Relaxed crystal structures

YbAg2Si2 (I4/mmm), relaxed in r2SCAN:
{"group": "I4/mmm", "cell": {"a": 4.168, "c": 10.658}, "sites": [["Yb", "2a", 0, 0, 0], ["Ag", "4d", 0, 0.5, 0.25], ["Si", "4e", 0, 0, 0.3935]]}

BaAl2Si2 (I4/mmm), relaxed in r2SCAN:
{"group": "I4/mmm", "cell": {"a": 4.15, "c": 13.363}, "sites": [["Ba", "2a", 0, 0, 0], ["Al", "4d", 0, 0.5, 0.25], ["Si", "4e", 0, 0, 0.3596]]}

LuTc2Si2 (I4/mmm), relaxed in r2SCAN:
{"group": "I4/mmm", "cell": {"a": 4.078, "c": 10.002}, "sites": [["Lu", "2a", 0, 0, 0], ["Tc", "4d", 0, 0.5, 0.25], ["Si", "4e", 0, 0, 0.3788]]}

ThRe2Si2 (I4/mmm), relaxed in r2SCAN:
{"group": "I4/mmm", "cell": {"a": 4.172, "c": 10.236}, "sites": [["Th", "2a", 0, 0, 0], ["Re", "4d", 0, 0.5, 0.25], ["Si", "4e", 0, 0, 0.3748]]}

SrTc2Si2 (I4/mmm), relaxed in r2SCAN:
{"group": "I4/mmm", "cell": {"a": 4.155, "c": 10.777}, "sites": [["Sr", "2a", 0, 0, 0], ["Tc", "4d", 0, 0.5, 0.25], ["Si", "4e", 0, 0, 0.3701]]}

PaTc2Si2 (I4/mmm), relaxed in r2SCAN:
{"group": "I4/mmm", "cell": {"a": 4.231, "c": 9.444}, "sites": [["Pa", "2a", 0, 0, 0], ["Tc", "4d", 0, 0.5, 0.25], ["Si", "4e", 0, 0, 0.3712]]}

Tc2AlSi2 (I4/mmm), relaxed in r2SCAN:
{"group": "I4/mmm", "cell": {"a": 3.097, "c": 13.759}, "sites": [["Al", "2a", 0, 0, 0], ["Tc", "4e", 0, 0, 0.3846], ["Si", "4e", 0, 0, 0.1999]]}

Re2AlSi2 (I4/mmm), relaxed in r2SCAN:
{"group": "I4/mmm", "cell": {"a": 3.112, "c": 13.763}, "sites": [["Al", "2a", 0, 0, 0], ["Re", "4e", 0, 0, 0.3862], ["Si", "4e", 0, 0, 0.1999]]}
